Relaxed structures from a DFT study of gaseous SiH3Et; name: ethylsilane

They can include metastable forms and fragments. An ion may have rearranged or come apart. Learned potentials proposed many of the starting structures.

The cation of SiH3Et (2 C, 8 H and 1 Si atoms, charge +1, doublet), relaxed in ωB97X-D3(BJ):
11
pbc="F F F"
Si -1.391 -0.71 -0.395
H -1.539 0.181 -1.554
H -2.461 -0.688 0.614
H -0.698 -1.987 -0.617
C 1.306 0.433 -0.168
C 0.135 0.365 0.723
H 2.071 0.983 0.422
H 1.142 1.025 -1.07
H 1.746 -0.539 -0.395
H 0.153 -0.33 1.566
H -0.465 1.266 0.874
